Relaxed structures: Cmmm Ta5B6(111) on I4/mcm Ta2B(211)

2 cells of Ta5B6(111) on 3 of Ta2B(211), with [10-1] along [1-31]; the film is strained by +4.5% and −1.2% in the plane and −0.2% along its normal. The learned potential PET-MAD placed the film on the substrate, for up to three pairs of terminations. DFT then relaxed up to 6 Å on each side of the interface, with the rest of the substrate held and the rest of the film rigid, and the same atoms of each slab alone.

The interface (108 B and 132 Ta atoms), relaxed in r2SCAN+rVV10:
240
Lattice="-5.7634 7.4747 0 -8.4806 -7.4747 0 0 0 40.32" pbc="T T F"
B -7.62 -4.174 7.035
B -8.636 3.3 7.035
B -3.888 3.3 7.035
Ta -9.951 -0.455 7.129
Ta -5.203 -0.455 7.129
Ta -6.219 7.02 7.129
Ta -10.027 -3.666 7.217
Ta -5.279 -3.666 7.217
Ta -6.295 3.808 7.217
Ta -12.198 1.263 7.38
Ta -7.45 1.263 7.38
Ta -2.702 1.263 7.38
Ta -12.351 -1.814 7.634
Ta -7.603 -1.814 7.634
Ta -2.855 -1.814 7.634
B -8.678 -5.534 7.698
B -9.693 1.941 7.698
B -4.945 1.941 7.698
B -11.276 -0.259 9.142
B -6.528 -0.259 9.142
B -1.78 -0.259 9.142
Ta -7.645 -4.033 9.327
Ta -8.661 3.442 9.327
Ta -3.912 3.442 9.327
Ta -13.588 0.337 9.544
Ta -8.84 0.337 9.544
Ta -4.091 0.337 9.544
Ta -9.953 -2.25 9.579
Ta -5.205 -2.25 9.579
Ta -6.22 5.224 9.579
Ta -10.059 -5.319 9.899
Ta -11.074 2.156 9.899
Ta -6.326 2.156 9.899
B -12.264 -1.641 10.044
B -7.516 -1.641 10.044
B -2.768 -1.641 10.044
B -8.958 -3.681 11.372
B -4.21 -3.681 11.372
B -5.225 3.794 11.372
Ta -11.17 -0.111 11.529
Ta -6.422 -0.111 11.529
Ta -1.674 -0.111 11.529
Ta -7.744 -5.696 11.865
Ta -11.248 -3.206 11.863
Ta -6.5 -3.206 11.863
Ta -8.759 1.778 11.865
Ta -4.011 1.778 11.865
Ta -7.515 4.269 11.863
Ta -8.835 -1.298 12.244
Ta -4.087 -1.298 12.244
Ta -5.102 6.177 12.244
B -10.118 -5.326 12.433
B -11.133 2.149 12.433
B -6.386 2.149 12.433
B -12.378 0.399 13.573
B -7.63 0.399 13.573
B -2.882 0.399 13.573
Ta -8.913 -3.63 13.762
Ta -4.165 -3.63 13.762
Ta -5.181 3.845 13.762
Ta -8.972 -6.674 14.124
Ta -11.191 -1.71 14.144
Ta -5.258 0.777 14.131
Ta -7.483 5.75 14.122
Ta -6.468 -1.747 14.18
Ta -9.996 0.798 14.167
Ta -6.566 -4.803 14.544
Ta -7.609 2.655 14.496
Ta -2.835 2.692 14.453
B -4.046 -1.267 14.64
B -5.038 6.252 14.61
B -8.789 -1.276 14.677
B -10.173 -3.22 15.933
B -6.483 4.256 15.88
B -5.464 -3.255 16.031
Ta -2.923 0.401 16.018
Ta -12.395 0.397 16.107
Ta -7.674 0.374 16.123
Ta -8.877 -5.207 16.439
Ta -5.227 2.2 16.395
Ta -8.807 4.763 16.4
Ta -4.033 4.802 16.352
Ta -7.763 -2.695 16.503
Ta -9.98 2.201 16.54
Ta -6.359 6.64 16.628
Ta -5.331 -0.851 16.706
Ta -10.08 -0.858 16.756
B -2.657 2.87 16.776
B -7.538 2.715 16.881
B -6.498 -4.71 17.036
B -4.211 0.681 18.159
Ta -6.472 4.29 18.237
B -8.024 -6.71 18.285
B -9.01 0.58 18.286
Ta -10.089 -3.106 18.437
Ta -5.375 -3.062 18.492
Ta -1.847 1.391 18.486
Ta -4.11 3.119 18.597
Ta -12.512 -1.212 18.687
Ta -2.945 -1.296 18.75
B -6.349 6.735 18.838
Ta -7.675 -1.343 18.875
B -5.202 -0.675 18.947
Ta -11.303 1.264 19.034
Ta -6.427 1.29 18.952
Ta -8.866 2.849 18.97
B -10.011 -0.792 19.085
Ta -7.771 -4.389 19.527
B -10.058 -4.612 20.549
B -5.51 2.944 20.519
Ta -3.609 1.362 20.605
Ta -8.911 -6.878 20.705
Ta -6.324 5.297 20.716
B -2.546 -0.735 20.781
B -12.697 -0.828 20.941
Ta -3.511 4.419 20.871
B -6.949 -2.427 20.961
Ta -4.976 -3.864 21.218
Ta -5.037 -0.941 21.244
Ta -7.981 0.024 21.181
B -9.9 1.442 21.151
B -2.911 -2.34 21.412
B -5.883 1.385 21.421
Ta -7.799 2.888 21.455
B -8.581 -4.916 21.891
Ta -9.313 -2.526 21.94
B -7.17 -3.882 22.014
B -11.419 -1.186 22.07
B -10.063 -0.125 22.143
Ta -12.185 1.245 22.137
B -4.386 0.995 22.752
Ta -5.198 3.295 22.821
B -7.226 4.778 22.8
Ta -2.329 -0.388 22.868
Ta -2.284 2.498 22.929
B -8.773 -6.416 23.033
Ta -5.181 6.25 23.023
B -11.628 -2.686 23.102
B -5.78 -4.24 23.395
Ta -6.697 -1.988 23.401
B -8.684 -0.52 23.377
Ta -9.546 1.763 23.482
Ta -3.762 -2.792 23.632
Ta -6.654 0.915 23.631
B -4.646 -0.539 23.689
B -7.51 3.225 23.74
B -10.274 -3.082 24.247
Ta -8.126 -4.419 24.302
B -13.17 0.682 24.262
B -8.854 -2.044 24.376
Ta -11.007 -0.685 24.38
B -11.736 1.714 24.417
B -3.187 -0.877 25.002
Ta -4.028 1.42 25.038
B -6.053 2.864 24.981
Ta -6.902 5.16 25.065
Ta -1.119 0.604 25.22
Ta -4.001 4.325 25.23
B -10.474 -4.596 25.274
B -13.351 -0.85 25.303
B -7.48 -2.426 25.638
Ta -5.475 -3.877 25.721
Ta -8.355 -0.154 25.725
B -10.362 1.313 25.667
Ta -5.454 -0.968 25.904
Ta -8.336 2.769 25.904
B -3.433 -2.409 25.973
B -6.314 1.329 25.973
B -9.109 -4.972 26.506
B -11.991 -1.235 26.506
Ta -9.83 -2.596 26.596
Ta -12.712 1.142 26.596
B -7.67 -3.956 26.683
B -10.552 -0.219 26.683
B -4.866 0.956 27.216
B -7.748 4.693 27.216
Ta -2.844 -0.486 27.286
Ta -5.725 3.252 27.286
B -0.812 0.982 27.529
Ta -2.822 2.433 27.457
B -3.693 4.719 27.529
Ta -5.704 6.17 27.457
B -6.293 -4.353 27.912
B -9.175 -0.616 27.912
Ta -7.164 -2.067 27.983
Ta -10.046 1.67 27.983
Ta -4.26 -2.886 28.155
B -5.114 -0.597 28.211
Ta -7.141 0.852 28.155
B -7.995 3.141 28.211
B -7.915 -6.891 28.74
B -10.796 -3.154 28.74
Ta -8.64 -4.506 28.837
Ta -11.522 -0.769 28.837
B -9.361 -2.124 28.915
B -12.243 1.613 28.915
B -3.664 -0.955 29.471
Ta -4.534 1.331 29.549
B -6.546 2.783 29.471
Ta -7.416 5.068 29.549
Ta -1.626 0.496 29.714
Ta -4.507 4.233 29.714
B -2.495 2.787 29.78
B -5.376 6.524 29.78
Ta -5.955 -3.974 30.239
B -7.973 -2.518 30.156
Ta -8.837 -0.236 30.239
B -10.855 1.22 30.156
Ta -5.936 -1.073 30.364
Ta -8.818 2.664 30.364
B -3.925 -2.524 30.457
B -6.807 1.214 30.457
Ta -7.442 -6.408 31.018
B -9.591 -5.093 30.976
Ta -10.324 -2.671 31.018
B -12.472 -1.356 30.976
B -8.153 -4.049 31.145
B -11.035 -0.311 31.145
Ta -3.353 -0.616 31.756
Ta -6.235 3.122 31.756
B -5.312 0.86 31.904
Ta -3.276 2.316 31.92
B -8.194 4.598 31.904
Ta -6.157 6.053 31.92
B -1.344 0.804 32.194
B -4.226 4.541 32.194
Ta -7.641 -2.163 32.426
Ta -10.522 1.574 32.426
B -6.736 -4.402 32.573
Ta -4.717 -2.982 32.581
B -5.68 -0.759 32.646
B -9.618 -0.664 32.573
Ta -7.599 0.755 32.581
B -8.562 2.978 32.646
B -8.332 -6.974 33.149
B -11.214 -3.237 33.149
Ta -9.115 -4.583 33.15
Ta -11.997 -0.846 33.15
B -6.981 -5.985 33.316
B -9.863 -2.248 33.316

The strained slab of Cmmm Ta5B6(111) alone (72 B and 60 Ta atoms), relaxed in r2SCAN+rVV10:
132
Lattice="-5.7634 7.4747 0 -8.4806 -7.4747 0 0 0 25.92" pbc="T T F"
B -2.607 -0.724 6.55
B -5.488 3.013 6.55
Ta -3.546 1.495 6.663
Ta -6.428 5.233 6.663
B -10.091 -4.603 6.846
B -12.973 -0.866 6.846
Ta -0.669 0.629 6.826
Ta -3.551 4.366 6.826
B -6.894 -2.299 7.227
B -9.775 1.438 7.227
Ta -4.953 -3.842 7.315
B -2.996 -2.359 7.292
Ta -7.835 -0.105 7.315
B -5.878 1.378 7.292
Ta -4.943 -0.889 7.48
Ta -7.825 2.848 7.48
B -8.604 -4.899 7.885
B -11.486 -1.161 7.885
B -7.162 -3.883 8.005
B -10.043 -0.145 8.005
Ta -9.328 -2.539 8.127
Ta -12.21 1.199 8.127
Ta -2.34 -0.425 8.844
B -4.333 1.02 8.78
Ta -5.222 3.312 8.844
B -7.215 4.758 8.78
Ta -2.331 2.477 9.026
Ta -5.213 6.215 9.026
B -8.795 -6.435 9.059
B -11.677 -2.698 9.059
B -5.774 -4.268 9.428
B -8.656 -0.531 9.428
Ta -6.637 -1.998 9.52
Ta -9.519 1.74 9.52
Ta -3.746 -2.828 9.665
Ta -6.628 0.909 9.665
B -4.622 -0.536 9.755
B -7.504 3.201 9.755
Ta -8.109 -4.454 10.346
B -10.282 -3.087 10.268
Ta -10.991 -0.717 10.346
B -13.164 0.65 10.268
B -8.843 -2.063 10.427
B -11.725 1.674 10.427
B -3.154 -0.89 11.008
B -6.035 2.847 11.008
Ta -4.01 1.405 11.076
Ta -6.892 5.142 11.076
Ta -1.112 0.577 11.25
Ta -3.994 4.315 11.25
B -10.464 -4.608 11.318
B -13.346 -0.87 11.318
B -7.469 -2.456 11.687
B -10.351 1.282 11.687
Ta -5.452 -3.915 11.76
Ta -8.333 -0.178 11.76
Ta -5.441 -0.99 11.931
Ta -8.323 2.748 11.931
B -3.42 -2.43 12.001
B -6.301 1.307 12.001
B -9.096 -4.993 12.534
B -11.978 -1.256 12.534
Ta -9.817 -2.617 12.624
Ta -12.699 1.12 12.624
B -7.657 -3.978 12.711
B -10.539 -0.24 12.711
B -4.854 0.934 13.244
B -7.735 4.672 13.244
Ta -2.831 -0.507 13.314
Ta -5.712 3.23 13.314
Ta -2.809 2.411 13.485
Ta -5.691 6.149 13.485
B -0.799 0.96 13.557
B -3.681 4.698 13.557
B -6.281 -4.375 13.94
B -9.162 -0.638 13.94
Ta -7.152 -2.089 14.011
Ta -10.033 1.648 14.011
Ta -4.247 -2.907 14.183
B -5.101 -0.618 14.239
Ta -7.129 0.83 14.183
B -7.983 3.119 14.239
B -7.902 -6.913 14.768
B -10.784 -3.175 14.768
Ta -8.627 -4.527 14.865
B -9.348 -2.146 14.943
Ta -11.509 -0.79 14.865
B -12.23 1.591 14.943
B -3.651 -0.976 15.499
B -6.533 2.761 15.499
Ta -4.522 1.309 15.577
Ta -7.403 5.047 15.577
Ta -1.613 0.475 15.742
Ta -4.495 4.212 15.742
B -2.482 2.765 15.808
B -5.364 6.503 15.808
B -7.96 -2.539 16.184
B -10.842 1.198 16.184
Ta -5.942 -3.995 16.267
Ta -8.824 -0.258 16.267
Ta -5.924 -1.095 16.392
Ta -8.805 2.642 16.392
B -3.913 -2.545 16.485
B -6.794 1.192 16.485
Ta -7.429 -6.43 17.046
B -9.578 -5.115 17.003
Ta -10.311 -2.692 17.046
B -12.46 -1.377 17.003
B -8.14 -4.07 17.173
B -11.022 -0.333 17.173
Ta -3.34 -0.637 17.784
Ta -6.222 3.1 17.784
B -5.299 0.839 17.932
Ta -3.263 2.294 17.948
B -8.181 4.576 17.932
Ta -6.144 6.032 17.948
B -1.331 0.782 18.222
B -4.213 4.52 18.222
Ta -7.628 -2.185 18.454
Ta -10.509 1.553 18.454
B -6.723 -4.423 18.601
Ta -4.705 -3.004 18.609
B -9.605 -0.686 18.601
Ta -7.586 0.733 18.609
B -5.667 -0.781 18.674
B -8.549 2.956 18.674
B -8.32 -6.996 19.177
Ta -9.102 -4.605 19.178
B -11.201 -3.258 19.177
Ta -11.984 -0.868 19.178
B -6.969 -6.007 19.344
B -9.85 -2.269 19.344

The interface (108 B and 132 Ta atoms), relaxed in r2SCAN+rVV10:
240
Lattice="-5.7634 7.4747 0 -8.4806 -7.4747 0 0 0 40.32" pbc="T T F"
B -7.62 -4.174 7.15
Ta -9.951 -0.455 7.244
Ta -5.203 -0.455 7.244
B -8.636 3.3 7.15
B -3.888 3.3 7.15
Ta -6.219 7.02 7.244
Ta -10.027 -3.666 7.332
Ta -5.279 -3.666 7.332
Ta -6.295 3.808 7.332
Ta -12.198 1.263 7.495
Ta -7.45 1.263 7.495
Ta -2.702 1.263 7.495
Ta -12.351 -1.814 7.749
Ta -7.603 -1.814 7.749
Ta -2.855 -1.814 7.749
B -8.678 -5.534 7.813
B -9.693 1.941 7.813
B -4.945 1.941 7.813
B -11.276 -0.259 9.257
B -6.528 -0.259 9.257
B -1.78 -0.259 9.257
Ta -7.645 -4.033 9.442
Ta -8.661 3.442 9.442
Ta -3.912 3.442 9.442
Ta -9.953 -2.25 9.694
Ta -5.205 -2.25 9.694
Ta -13.588 0.337 9.659
Ta -8.84 0.337 9.659
Ta -4.091 0.337 9.659
Ta -6.22 5.224 9.694
Ta -10.059 -5.319 10.014
Ta -11.074 2.156 10.014
Ta -6.326 2.156 10.014
B -12.264 -1.641 10.159
B -7.516 -1.641 10.159
B -2.768 -1.641 10.159
B -8.958 -3.681 11.488
B -4.21 -3.681 11.488
B -5.225 3.794 11.488
Ta -11.17 -0.111 11.644
Ta -6.422 -0.111 11.644
Ta -1.674 -0.111 11.644
Ta -7.744 -5.696 11.98
Ta -11.248 -3.206 11.978
Ta -6.5 -3.206 11.978
Ta -8.759 1.778 11.98
Ta -4.011 1.778 11.98
Ta -7.515 4.269 11.978
Ta -8.835 -1.298 12.359
Ta -4.087 -1.298 12.359
Ta -5.102 6.177 12.359
B -10.118 -5.326 12.548
B -11.133 2.149 12.548
B -6.386 2.149 12.548
B -12.378 0.399 13.688
B -7.63 0.399 13.688
B -2.882 0.399 13.688
Ta -8.913 -3.63 13.877
Ta -4.165 -3.63 13.877
Ta -5.181 3.845 13.877
Ta -8.977 -6.68 14.244
Ta -5.26 0.772 14.239
Ta -11.202 -1.702 14.255
Ta -6.483 -1.748 14.279
Ta -9.987 0.799 14.277
Ta -7.47 5.745 14.261
Ta -7.605 2.661 14.614
Ta -2.835 2.678 14.564
Ta -6.568 -4.794 14.653
B -4.043 -1.264 14.747
B -8.809 -1.29 14.806
B -5.056 6.238 14.75
B -10.181 -3.215 16.018
B -5.464 -3.263 16.143
B -6.504 4.213 16.096
Ta -12.395 0.412 16.188
Ta -7.692 0.39 16.24
Ta -2.934 0.396 16.163
Ta -4.045 4.743 16.432
Ta -8.902 -5.201 16.533
Ta -5.22 2.188 16.489
Ta -8.793 4.745 16.497
Ta -7.755 -2.674 16.631
Ta -9.981 2.2 16.636
Ta -5.37 -0.892 16.764
Ta -6.356 6.633 16.814
Ta -10.06 -0.847 16.898
B -2.669 2.823 16.898
B -7.492 2.792 17.013
B -6.499 -4.704 17.116
B -7.955 -6.583 18.249
B -4.285 0.589 18.26
Ta -10.043 -3.098 18.459
B -9.037 0.584 18.526
Ta -12.509 -1.175 18.584
Ta -6.371 4.329 18.607
Ta -5.328 -3.064 18.654
Ta -1.873 1.223 18.683
Ta -3.026 -1.362 18.783
Ta -4.053 2.968 18.755
B -5.266 -0.726 18.931
Ta -6.513 1.33 18.922
Ta -8.87 2.914 19.036
Ta -11.339 1.229 19.052
B -6.433 6.596 19.176
Ta -7.697 -4.297 19.322
Ta -7.557 -1.215 19.323
B -9.962 -0.861 19.293
B -5.327 5.987 20.457
Ta -8.547 -6.633 20.637
B -9.645 -4.288 20.553
B -2.635 2.333 20.559
Ta -11.764 -2.744 20.735
B -12.286 -0.434 20.7
B -3.804 -2.917 20.85
Ta -4.796 -0.644 21.071
B -6.748 0.8 21.118
Ta -1.787 -1.457 21.287
Ta -7.558 3.137 21.265
B -2.708 0.775 21.36
Ta -4.777 2.24 21.381
B -5.571 4.505 21.411
Ta -9.094 -2.261 21.645
B -8.185 -4.506 21.711
Ta -9.069 0.707 21.745
Ta -6.198 -3.034 21.85
B -9.914 2.981 21.751
B -11.062 -0.787 21.859
B -7.086 -0.796 21.888
Ta -11.96 1.555 21.901
B -1.312 0.395 22.634
B -4.222 4.111 22.716
Ta -10.538 -4.705 22.757
Ta -13.374 -1 22.781
B -8.369 -6.031 22.852
B -11.223 -2.321 22.884
Ta -3.572 -2.6 23.3
B -5.573 -1.167 23.273
B -8.472 2.584 23.31
Ta -6.457 1.124 23.378
Ta -3.525 0.304 23.549
B -1.523 -1.128 23.626
Ta -6.419 4.058 23.585
B -4.413 2.592 23.657
B -9.846 -2.681 23.99
B -12.756 1.056 24.024
Ta -7.874 -4.123 24.057
Ta -10.737 -0.401 24.094
B -5.849 -2.701 24.238
Ta -7.845 -1.236 24.177
B -8.755 1.035 24.222
Ta -10.712 2.508 24.209
B -3.02 2.214 24.879
B -5.91 5.968 24.873
B -10.056 -4.217 25.043
Ta -0.864 0.873 24.967
Ta -3.724 4.592 24.987
B -12.939 -0.48 25.051
B -4.373 -3.037 25.541
Ta -5.237 -0.764 25.605
B -7.262 0.686 25.558
Ta -8.128 2.977 25.621
Ta -2.344 -1.582 25.798
Ta -5.224 2.145 25.811
B -3.207 0.721 25.868
B -6.089 4.458 25.868
B -8.689 -4.615 26.251
Ta -9.56 -2.329 26.323
B -11.571 -0.877 26.251
Ta -12.441 1.409 26.323
Ta -6.655 -3.147 26.494
Ta -9.537 0.59 26.494
B -7.515 -0.85 26.564
B -10.397 2.887 26.564
B -1.829 0.324 27.097
B -4.711 4.061 27.097
Ta -2.551 2.7 27.187
Ta -5.432 6.438 27.187
B -8.871 -6.135 27.274
B -11.753 -2.398 27.274
B -6.068 -1.223 27.807
B -8.949 2.514 27.807
Ta -4.045 -2.665 27.877
Ta -6.926 1.073 27.877
Ta -4.023 0.254 28.048
Ta -6.905 3.991 28.048
B -2.013 -1.197 28.12
B -4.894 2.54 28.12
B -7.508 -6.527 28.49
B -10.389 -2.789 28.49
Ta -8.375 -4.241 28.563
Ta -11.256 -0.504 28.563
Ta -8.343 -1.332 28.728
Ta -11.225 2.405 28.728
B -6.319 -2.775 28.8
B -9.201 0.962 28.8
B -3.515 2.141 29.357
B -6.397 5.878 29.357
B -10.568 -4.311 29.526
B -13.45 -0.574 29.526
Ta -1.366 0.785 29.461
Ta -4.248 4.523 29.461
B -4.867 -3.129 30.054
Ta -5.73 -0.84 30.133
B -7.749 0.608 30.054
Ta -8.611 2.897 30.133
Ta -2.828 -1.678 30.267
Ta -5.71 2.06 30.267
B -3.684 0.607 30.375
B -6.565 4.345 30.375
Ta -7.143 -6.155 30.781
B -9.178 -4.719 30.751
Ta -10.025 -2.417 30.781
B -12.06 -0.981 30.751
Ta -7.157 -3.258 30.948
Ta -10.039 0.48 30.948
B -8.02 -0.964 31.031
B -10.902 2.773 31.031
Ta -3.045 2.604 31.659
Ta -5.927 6.341 31.659
B -2.324 0.207 31.777
B -5.205 3.944 31.777
B -9.358 -6.249 31.898
B -12.239 -2.511 31.898
Ta -4.546 -2.78 32.329
Ta -7.428 0.957 32.329
B -6.52 -1.317 32.464
Ta -4.533 0.165 32.479
B -9.401 2.42 32.464
Ta -7.415 3.902 32.479
B -2.592 -1.373 32.56
B -5.474 2.364 32.56
B -7.882 -6.565 32.948
B -10.763 -2.828 32.948
Ta -8.821 -4.315 32.991
Ta -11.703 -0.578 32.991
Ta -5.927 -5.176 33.151
B -6.882 -2.94 33.231
Ta -8.809 -1.439 33.151
B -9.764 0.797 33.231

The strained slab of Cmmm Ta5B6(111) alone (72 B and 60 Ta atoms), relaxed in r2SCAN+rVV10:
132
Lattice="-5.7634 7.4747 0 -8.4806 -7.4747 0 0 0 25.92" pbc="T T F"
B -2.531 2.317 6.559
B -5.413 6.054 6.559
B -9.659 -4.164 6.719
B -12.541 -0.426 6.719
Ta -8.905 -6.541 6.764
Ta -11.787 -2.804 6.764
B -3.855 -2.894 7.214
B -2.832 0.72 7.169
B -6.737 0.843 7.214
B -5.713 4.458 7.169
Ta -4.809 -0.673 7.326
Ta -7.691 3.064 7.326
Ta -1.864 -1.485 7.452
Ta -4.746 2.253 7.452
B -8.152 -4.438 7.619
B -11.034 -0.701 7.619
Ta -9.136 -2.246 7.946
B -7.155 -0.774 7.869
Ta -12.017 1.492 7.946
B -10.036 2.963 7.869
Ta -6.164 -3.032 8.126
Ta -9.045 0.705 8.126
B -1.324 0.371 8.764
B -4.206 4.109 8.764
B -8.391 -6.061 8.919
Ta -10.537 -4.732 8.878
B -11.273 -2.324 8.919
Ta -13.418 -0.995 8.877
Ta -3.571 -2.596 9.507
B -5.549 -1.148 9.455
Ta -6.453 1.141 9.507
B -8.43 2.589 9.455
Ta -3.53 0.311 9.646
Ta -6.412 4.048 9.646
B -1.53 -1.154 9.738
B -4.412 2.584 9.738
B -9.878 -2.701 10.109
B -12.759 1.037 10.109
Ta -7.879 -4.161 10.163
Ta -10.761 -0.424 10.163
Ta -7.835 -1.255 10.323
Ta -10.716 2.482 10.323
B -5.837 -2.694 10.412
B -8.718 1.043 10.412
B -3.031 2.208 10.987
B -5.913 5.946 10.987
Ta -0.857 0.843 11.067
Ta -3.739 4.58 11.067
B -10.067 -4.232 11.152
B -12.949 -0.495 11.152
B -4.384 -3.058 11.675
Ta -5.233 -0.764 11.743
B -7.265 0.68 11.675
Ta -8.115 2.973 11.743
Ta -2.34 -1.589 11.912
Ta -5.221 2.148 11.912
B -3.213 0.705 11.979
B -6.094 4.443 11.979
B -8.694 -4.63 12.363
Ta -9.565 -2.344 12.434
B -11.576 -0.892 12.363
Ta -12.447 1.393 12.434
Ta -6.66 -3.162 12.606
Ta -9.542 0.575 12.606
B -7.521 -0.866 12.675
B -10.402 2.872 12.675
B -1.835 0.309 13.208
B -4.716 4.046 13.208
Ta -2.556 2.685 13.298
Ta -5.438 6.422 13.298
B -8.876 -6.15 13.386
B -11.758 -2.413 13.386
B -6.073 -1.238 13.918
B -8.955 2.499 13.918
Ta -4.05 -2.68 13.988
Ta -6.932 1.057 13.988
B -2.018 -1.212 14.231
Ta -4.028 0.239 14.159
B -4.9 2.525 14.231
Ta -6.91 3.976 14.159
B -7.513 -6.542 14.601
B -10.395 -2.805 14.601
Ta -8.38 -4.256 14.674
Ta -11.262 -0.519 14.674
Ta -8.348 -1.348 14.839
Ta -11.23 2.39 14.839
B -6.324 -2.791 14.912
B -9.206 0.947 14.912
B -3.521 2.125 15.468
B -6.402 5.863 15.468
B -10.573 -4.327 15.637
B -13.455 -0.589 15.637
Ta -1.371 0.77 15.573
Ta -4.253 4.507 15.573
B -4.872 -3.145 16.165
Ta -5.735 -0.856 16.245
B -7.754 0.593 16.165
Ta -8.617 2.882 16.245
Ta -2.833 -1.693 16.378
Ta -5.715 2.044 16.378
B -3.689 0.592 16.486
B -6.571 4.329 16.486
Ta -7.149 -6.17 16.892
B -9.183 -4.734 16.862
Ta -10.03 -2.433 16.892
B -12.065 -0.997 16.862
Ta -7.162 -3.273 17.059
B -8.025 -0.98 17.143
Ta -10.044 0.464 17.059
B -10.907 2.758 17.143
Ta -3.051 2.589 17.77
Ta -5.932 6.326 17.77
B -2.329 0.191 17.889
B -5.21 3.929 17.889
B -9.363 -6.264 18.009
B -12.245 -2.527 18.009
Ta -4.552 -2.796 18.44
Ta -7.434 0.942 18.44
B -6.525 -1.332 18.575
Ta -4.538 0.15 18.59
B -9.407 2.405 18.575
Ta -7.42 3.887 18.59
B -2.597 -1.388 18.671
B -5.479 2.349 18.671
B -7.887 -6.58 19.059
Ta -8.826 -4.33 19.102
B -10.769 -2.843 19.059
Ta -11.708 -0.593 19.102
Ta -5.933 -5.192 19.262
B -6.887 -2.955 19.343
Ta -8.814 -1.454 19.262
B -9.769 0.782 19.343
